Relaxed crystal structures

Y3RuAs2 (P-3m1), relaxed in r2SCAN:
{"group": "P-3m1", "cell": {"a": 3.999, "c": 10.491}, "sites": [["Ru", "1a", 0, 0, 0], ["Y", "2d", "1/3", "2/3", 0.1709], ["As", "2d", "2/3", "1/3", 0.3365], ["Y", "1b", 0, 0, 0.5]]}

Y3RuTe2 (P-3m1), relaxed in r2SCAN:
{"group": "P-3m1", "cell": {"a": 4.148, "c": 11.174}, "sites": [["Ru", "1a", 0, 0, 0], ["Y", "2d", "1/3", "2/3", 0.1276], ["Te", "2d", "2/3", "1/3", 0.3307], ["Y", "1b", 0, 0, 0.5]]}

Y2RuSi2 (C2/m), relaxed in r2SCAN:
{"group": "C2/m", "cell": {"a": 10.661, "b": 4.211, "c": 10.071, "beta": 119.02}, "sites": [["Y", "4i", -0.0044, 0, 0.3239], ["Y", "4i", 0.1865, 0, 0.1073], ["Ru", "4i", 0.2708, 0, 0.6246], ["Si", "4i", 0.3503, 0, 0.4369], ["Si", "4i", 0.4981, 0, 0.1242]]}

Y3Ru2Si3 (Cmcm), relaxed in r2SCAN:
{"group": "Cmcm", "cell": {"a": 4.172, "b": 10.723, "c": 13.789}, "sites": [["Y", "8f", 0, 0.422, 0.1136], ["Y", "4c", 0, 0.1412, 0.25], ["Ru", "8f", 0, 0.7135, 0.0805], ["Si", "8f", 0, 0.121, 0.0389], ["Si", "4c", 0, 0.8276, 0.25]]}

Y2Ru2Te (P63/mmc), relaxed in r2SCAN:
{"group": "P6_3/mmc", "cell": {"a": 4.189, "c": 16.112}, "sites": [["Te", "2a", 0, 0, 0], ["Y", "4f", "1/3", "2/3", 0.1303], ["Ru", "2b", 0, 0, 0.25], ["Ru", "2d", "1/3", "2/3", 0.75]]}

Y3Ru2Te2 (R-3m), relaxed in r2SCAN:
{"group": "R-3m", "cell": {"a": 4.22, "c": 35.555}, "sites": [["Y", "3a", 0, 0, 0], ["Y", "6c", 0, 0, 0.4476], ["Te", "6c", 0, 0, 0.2807], ["Ru", "6c", 0, 0, 0.1645]]}

Y2Ru2Te (R-3m), relaxed in r2SCAN:
{"group": "R-3m", "cell": {"a": 4.184, "c": 24.167}, "sites": [["Te", "3a", 0, 0, 0], ["Y", "6c", 0, 0, 0.4199], ["Ru", "6c", 0, 0, 0.1689]]}

Y4Ru2Te3 (C2/m), relaxed in r2SCAN:
{"group": "C2/m", "cell": {"a": 7.308, "b": 4.266, "c": 15.487, "beta": 89.61}, "sites": [["Ru", "4i", 0.3205, 0, -0.0047], ["Y", "4i", -0.0031, 0, 0.1191], ["Te", "4i", 0.3337, 0, 0.2618], ["Y", "4i", 0.6668, 0, 0.3829], ["Te", "2c", 0, 0, 0.5]]}
